Relaxed point defects in CaSc2O4 (Pnma)

Each is one defect in a periodic cell, named by the atoms that it adds and removes. Nearby atoms may have rearranged, and its site needn't be the most stable one. Unless it was free, the lattice is the bulk crystal's, which may come from another functional.

Ca in place of one O atom (Ca17O63Sc32, charge -2), loosely relaxed in r2SCAN:
112
Lattice="-9.4391 -6.2753 0 9.4391 -6.2753 0 0 -6.2753 11.0953" pbc="T T T"
O 1.153 -10.188 0.259
O -8.285 -7.07 0.258
O 1.155 -7.067 0.285
O 1.154 -3.916 0.284
O 3.964 -10.205 0.842
O -5.478 -7.054 0.841
O 3.97 -7.057 0.858
O 3.968 -3.925 0.858
Sc -0.739 -10.202 1.224
Sc -4.057 -8.622 1.244
Sc 5.385 -8.637 1.243
Sc -0.78 -7.077 1.222
Sc 8.699 -7.057 1.223
Sc 5.43 -5.492 1.238
Sc -0.78 -3.907 1.224
Sc -4.07 -5.494 1.251
Ca 2.281 -11.767 1.715
Ca -7.148 -8.628 1.706
Ca 2.293 -8.631 1.705
Ca 2.344 -5.492 1.748
O -2.749 -10.184 1.896
O -2.762 -7.055 1.92
O 6.691 -7.075 1.897
O -2.763 -3.93 1.919
O -0.213 -11.768 2.409
O -0.188 -8.612 2.401
O -0.193 -5.491 2.382
O -0.189 -2.37 2.401
O -4.894 -8.616 3.147
O 4.546 -8.639 3.143
O 4.564 -5.491 3.118
O -4.906 -5.49 3.178
O 2.016 -10.172 3.475
O -7.426 -7.086 3.481
O 1.989 -7.04 3.62
O 1.992 -3.943 3.621
Ca -2.318 -11.769 3.842
Ca 7.047 -8.655 3.828
Ca -2.395 -8.602 3.829
Ca -2.46 -5.49 3.893
Sc -5.452 -10.211 4.323
Sc 3.906 -10.191 4.347
Sc 3.985 -7.045 4.322
Sc 0.629 -5.491 4.294
Sc 0.759 -11.764 4.413
Sc 0.721 -8.696 4.365
Sc -8.719 -8.563 4.364
Sc -5.537 -7.062 4.352
O -0.8 -13.407 4.624
O -0.801 -10.128 4.62
O -0.81 -7.029 4.695
O -0.812 -3.954 4.695
O -3.495 -10.196 5.299
O 5.839 -10.216 5.314
O 5.941 -7.06 5.295
O -3.601 -7.04 5.317
O -5.852 -8.734 5.739
O 3.589 -8.519 5.733
O -5.871 -11.766 5.778
O 3.375 -11.761 5.866
O 0.779 -15.142 6.425
O 0.778 -8.395 6.429
O 0.734 -5.491 6.398
Sc -0.756 -10.144 6.646
Sc -0.75 -13.392 6.652
Sc -3.935 -11.767 6.731
Sc -3.913 -8.647 6.719
Sc 5.529 -8.61 6.717
Sc 5.393 -11.764 6.773
Sc 8.727 -10.214 6.782
Sc -0.716 -7.046 6.782
Ca 2.577 -13.836 7.215
Ca -7.065 -10.333 7.217
Ca 2.595 -9.682 7.213
Ca 2.368 -6.928 7.218
Ca 1.434 -11.757 7.387
O -2.021 -14.955 7.546
O -2.017 -11.769 7.529
O 7.373 -11.765 7.506
O -2.022 -8.579 7.548
O 4.824 -13.381 7.934
O -4.552 -13.338 7.937
O -4.558 -10.196 7.935
O 4.825 -10.149 7.934
O 0.285 -13.282 8.631
O 0.271 -10.25 8.638
O 0.143 -16.49 8.736
O 0.142 -7.042 8.738
O 2.737 -14.948 9.243
O -6.709 -11.769 9.177
O 2.735 -8.585 9.246
Ca -2.31 -13.326 9.353
O 2.75 -11.766 9.354
Ca -2.308 -10.206 9.354
Ca 7.131 -10.198 9.41
Ca -2.309 -7.059 9.41
Sc -5.383 -13.327 9.849
Sc 0.721 -14.911 9.895
Sc 4.037 -13.336 9.884
Sc -8.711 -11.766 9.934
Sc -5.386 -10.205 9.85
Sc 4.04 -10.196 9.885
Sc 0.719 -8.624 9.894
Sc 0.729 -11.769 10.091
O 5.469 -11.767 10.235
O -3.969 -14.903 10.254
O -3.963 -11.767 10.251
O -3.97 -8.632 10.253
O -1.175 -14.881 10.827
O -1.186 -11.768 10.847
O -1.174 -8.652 10.829
O 8.249 -11.767 10.868
